Relaxed point defects in GeO2 (P3121)

Each is one defect in a periodic cell, named by the atoms that it adds and removes. Nearby atoms may have rearranged, and its site needn't be the most stable one. Unless it was free, the lattice is the bulk crystal's, which may come from another functional.

One interstitial Cu atom (CuGe24O48, charge +3), loosely relaxed in r2SCAN:
73
Lattice="-4.9881 -8.6397 0 -9.9763 0 0 0 0 -11.3523" pbc="T T T"
Ge -1.062 -1.788 -11.312
O -4.319 -4.714 -10.957
O -9.216 -4.588 -10.893
O -6.871 -0.306 -10.872
O -1.716 -0.252 -10.856
Cu -2.88 -3.657 -10.412
O -6.409 -2.962 -9.958
O -13.859 -7.264 -9.92
O -8.762 -7.159 -9.937
O -11.221 -2.941 -9.868
Ge -5.405 -4.299 -9.511
Ge -12.799 -8.592 -9.409
Ge -7.716 -8.469 -9.44
Ge -10.081 -4.355 -9.387
O -11.241 -5.596 -8.962
O -8.813 -1.333 -8.966
O -3.7 -1.237 -9.013
O -6.299 -5.58 -8.81
O -3.807 -3.815 -8.696
O -11.732 -8.241 -8.061
O -6.652 -8.246 -8.062
O -9.127 -3.944 -8
Ge -11.046 -6.699 -7.558
Ge -3.445 -2.3 -7.63
Ge -6.024 -6.724 -7.455
Ge -8.533 -2.346 -7.535
O -9.362 -6.965 -7.118
O -4.322 -6.904 -7.101
O -6.839 -2.605 -7.133
O -1.814 -2.635 -7.108
O -4.356 -1.892 -6.205
O -6.882 -6.08 -6.07
O -11.831 -5.989 -6.15
O -9.348 -1.684 -6.126
Ge -8.578 -6.334 -5.654
Ge -6.047 -1.981 -5.682
Ge -13.489 -6.286 -5.643
Ge -11.019 -1.961 -5.641
O -9.2 -4.757 -5.183
O -4.231 -4.735 -5.216
O -6.601 -0.391 -5.178
O -1.755 -0.415 -5.19
O -13.715 -7.371 -4.28
O -8.826 -7.419 -4.274
O -6.255 -3.025 -4.275
O -11.245 -3.019 -4.249
Ge -10.256 -4.413 -3.822
Ge -5.263 -4.406 -3.826
Ge -7.669 -0.055 -3.805
Ge -2.754 -0.071 -3.777
O -8.744 -1.392 -3.391
O -11.338 -5.704 -3.312
O -6.332 -5.719 -3.337
O -3.687 -1.485 -3.259
O -4.293 -4.067 -2.36
O -9.321 -4.019 -2.362
O -11.724 -8.328 -2.339
O -6.795 -8.349 -2.328
Ge -8.621 -2.458 -2.006
Ge -6.166 -6.754 -1.928
Ge -11.113 -6.735 -1.902
Ge -3.774 -2.486 -1.838
O -4.485 -7.041 -1.463
O -9.438 -6.918 -1.396
O -6.989 -2.674 -1.398
O -2.275 -2.928 -0.779
O -9.478 -1.65 -0.651
O -11.978 -6.013 -0.502
O -6.9 -5.998 -0.497
O -4.558 -1.741 -0.444
Ge -13.632 -6.408 -0.079
Ge -8.596 -6.172 -0.048
Ge -6.265 -1.868 -0.016

One interstitial Cu atom (CuGe24O48, charge +2, atomic moments summing to 1 μB), relaxed in r2SCAN:
73
Lattice="-4.9881 -8.6397 0 -9.9763 0 0 0 0 -11.3523" pbc="T T T"
Ge -13.672 -6.414 -11.265
Ge -8.483 -6.336 -11.315
Ge -6.049 -1.904 -11.301
O -9.181 -4.784 -10.87
O -4.176 -4.772 -10.847
O -6.743 -0.355 -10.836
O -1.647 -0.349 -10.718
O -11.338 -3.35 -10.449
O -13.837 -7.421 -9.86
O -8.774 -7.372 -9.926
O -6.221 -3.001 -9.939
Ge -10.226 -4.439 -9.488
Ge -5.217 -4.36 -9.448
Ge -7.744 -0.078 -9.399
Ge -2.755 -0.032 -9.353
O -11.307 -5.723 -8.983
O -6.284 -5.681 -8.985
O -8.791 -1.428 -8.981
O -3.746 -1.428 -8.987
O -9.353 -3.956 -8.053
O -11.728 -8.329 -8.009
O -6.763 -8.27 -7.955
O -4.206 -4.023 -8.043
Ge -11.111 -6.745 -7.54
Ge -6.129 -6.683 -7.53
Ge -8.625 -2.432 -7.535
Ge -3.62 -2.442 -7.538
O -9.424 -6.932 -7.076
O -6.958 -2.713 -7.056
O -1.928 -2.612 -7.081
O -4.457 -6.93 -7.042
O -6.96 -5.935 -6.156
O -4.457 -1.715 -6.173
O -11.904 -6.035 -6.13
O -9.422 -1.714 -6.135
Ge -8.627 -6.213 -5.677
Ge -3.621 -6.205 -5.676
Ge -6.128 -1.962 -5.684
Ge -1.135 -1.9 -5.673
O -6.761 -0.373 -5.259
O -9.353 -4.688 -5.156
O -4.204 -4.623 -5.169
O -1.749 -0.314 -5.205
O -13.73 -7.222 -4.229
O -8.794 -7.219 -4.231
O -6.286 -2.964 -4.228
O -11.31 -2.921 -4.229
Ge -12.732 -8.613 -3.862
Ge -7.742 -8.566 -3.815
Ge -5.216 -4.283 -3.764
Ge -10.229 -4.205 -3.723
O -3.854 -1.226 -3.354
O -6.218 -5.644 -3.275
O -8.772 -1.274 -3.288
O -11.339 -5.293 -2.756
O -11.624 -8.294 -2.497
O -6.743 -8.289 -2.378
O -4.178 -3.871 -2.365
O -9.185 -3.859 -2.34
Ge -6.048 -6.741 -1.913
Ge -8.483 -2.309 -1.897
Ge -3.693 -2.231 -1.946
Ge -11 -6.828 -1.843
O -9.34 -7.023 -1.368
O -4.379 -7.033 -1.405
O -6.826 -2.57 -1.392
O -1.951 -2.497 -1.441
Cu -11.792 -4.323 -0.925
O -6.825 -6.079 -0.467
O -9.339 -1.622 -0.492
O -4.38 -1.61 -0.457
O -11.928 -6.151 -0.414
Ge -10.998 -1.818 -0.014

One interstitial Cu atom (CuGe54O108, charge +1), relaxed in r2SCAN:
163
Lattice="7.4822 -4.3199 -11.3523 0 8.6397 -11.3523 7.4822 4.3199 11.3523" pbc="T T T"
O 8.027 2.613 -17.505
Ge 6.351 2.393 -17.016
O 5.716 3.959 -16.534
O 6.181 1.34 -15.604
O 3.661 5.647 -15.633
O 8.651 5.68 -15.635
Ge 7.219 0.006 -15.126
Ge 4.698 4.315 -15.135
Ge 9.703 4.363 -15.149
O 8.64 3.04 -14.667
O 11.119 7.305 -14.654
O 6.15 7.309 -14.649
O 8.257 0.412 -13.733
O 5.71 4.677 -13.732
O 10.689 4.698 -13.723
Ge 8.772 2.027 -13.251
Ge 6.334 6.248 -13.247
Ge 11.315 6.274 -13.233
O 3.008 5.979 -12.759
O 8.008 6.022 -12.75
O 5.513 1.69 -12.75
O 7.981 2.677 -11.831
O 5.502 6.936 -11.848
O 10.491 6.973 -11.837
Ge 3.832 6.679 -11.363
Ge 8.816 6.739 -11.353
Ge 8.771 -2.032 -11.345
Ge 6.306 2.399 -11.343
Ge 11.385 2.542 -11.27
Ge 13.816 6.705 -11.349
O 8.26 -0.416 -10.862
O 5.678 3.961 -10.85
O 3.205 8.256 -10.875
O 8.17 8.303 -10.867
O 13.19 8.277 -10.866
O 10.701 4.074 -10.817
O 6.176 1.316 -9.959
O 8.637 -3.047 -9.93
O 11.159 1.384 -9.948
O 13.633 5.646 -9.947
O 3.636 5.65 -9.94
O 8.61 5.7 -9.935
Ge 7.22 -0.009 -9.47
Ge 12.18 8.64 -9.462
Ge 4.678 4.324 -9.439
Ge 9.653 4.39 -9.412
Ge 2.22 8.59 -9.448
Ge 7.173 8.642 -9.447
O 6.182 -1.343 -8.992
O 3.653 2.976 -8.962
O 8.657 3.008 -8.978
O 1.169 7.272 -8.96
O 6.129 7.312 -8.96
O 11.143 7.309 -8.962
O 8.236 0.371 -8.08
O 3.227 9.004 -8.063
O 8.189 8.999 -8.051
O 13.2 8.997 -8.064
O 5.703 4.682 -8.048
O 10.683 4.709 -8.021
Ge 6.351 -2.396 -7.581
Ge 3.852 1.918 -7.562
Ge 8.853 1.942 -7.58
Ge 1.353 6.222 -7.551
Ge 6.337 6.252 -7.562
Ge 11.337 6.274 -7.544
O 8.026 -2.619 -7.091
O 5.531 1.683 -7.083
O 10.528 1.705 -7.095
O 3.03 5.997 -7.071
O 8.012 6.012 -7.078
O 13.009 6.015 -7.061
O 5.526 -1.7 -6.183
O 10.512 -1.688 -6.169
O 8.028 2.618 -6.172
O 13.014 2.629 -6.161
O 3.044 2.608 -6.148
O 5.516 6.924 -6.148
O 10.506 6.963 -6.148
Ge 3.855 -1.959 -5.7
Ge 8.834 -1.91 -5.691
Ge 1.369 2.373 -5.663
Ge 6.358 2.367 -5.683
Ge 11.335 2.397 -5.681
Ge 3.842 6.692 -5.666
Ge 8.831 6.71 -5.675
O 3.197 -0.395 -5.225
O 8.198 -0.346 -5.198
O 0.753 3.944 -5.164
O 5.744 3.944 -5.176
O 10.693 3.959 -5.189
O 3.227 8.267 -5.182
O 8.187 8.274 -5.194
O 1.172 1.306 -4.265
O 6.15 1.327 -4.268
O 11.136 1.339 -4.281
O 3.637 5.608 -4.275
O 8.638 5.652 -4.272
O 6.128 9.961 -4.281
Ge 2.168 -0.077 -3.832
Ge 7.199 -0.005 -3.781
Ge 12.16 -0.009 -3.805
Ge 4.698 4.286 -3.809
Ge 9.679 4.319 -3.787
Ge 7.173 8.631 -3.796
O 3.68 2.925 -3.297
O 8.625 2.998 -3.292
O 13.655 3.002 -3.285
O 6.131 7.289 -3.314
O 11.139 7.302 -3.297
O 8.607 11.573 -3.309
O 3.215 0.238 -2.427
O 8.202 0.369 -2.377
O 13.163 0.356 -2.396
O 10.69 4.675 -2.383
O 8.171 8.97 -2.378
O 5.581 4.711 -2.324
Ge 3.902 1.769 -1.973
Ge 8.823 1.941 -1.89
Ge 13.787 1.919 -1.902
Ge 11.32 6.243 -1.897
Ge 6.331 6.261 -1.901
Ge 8.815 10.534 -1.891
O 0.5 1.645 -1.416
O 5.542 1.616 -1.396
O 10.494 1.704 -1.395
O 7.989 5.986 -1.396
O 5.503 10.336 -1.395
O 2.995 6.149 -1.325
Cu 3.247 4.318 -0.942
O 2.996 2.483 -0.565
O 7.985 2.648 -0.495
O 12.995 2.624 -0.493
O 10.495 6.93 -0.494
O 5.544 7.008 -0.494
O 8.008 11.251 -0.493
Ge 6.327 2.369 0.008
Ge 11.319 2.391 0.007
Ge 8.824 6.694 -0.001
O 5.567 3.916 0.427
O 10.687 3.959 0.491
O 8.201 8.265 0.484
O 6.131 1.345 1.425
O 11.139 1.333 1.407
O 8.624 5.638 1.401
Ge 4.696 4.345 1.918
Ge 9.678 4.316 1.896
Ge 7.199 8.639 1.89
O 3.633 3.025 2.388
O 8.637 2.983 2.382
O 6.149 7.307 2.376
O 5.747 4.688 3.28
O 10.694 4.676 3.296
O 8.199 8.979 3.306
Ge 3.841 1.939 3.777
Ge 8.83 1.924 3.784
Ge 6.357 6.266 3.79
O 5.516 1.706 4.258
O 10.506 1.67 4.257
O 8.026 6.016 4.281
O 8.011 2.62 5.188
Ge 6.336 2.38 5.671
O 5.701 3.949 6.154
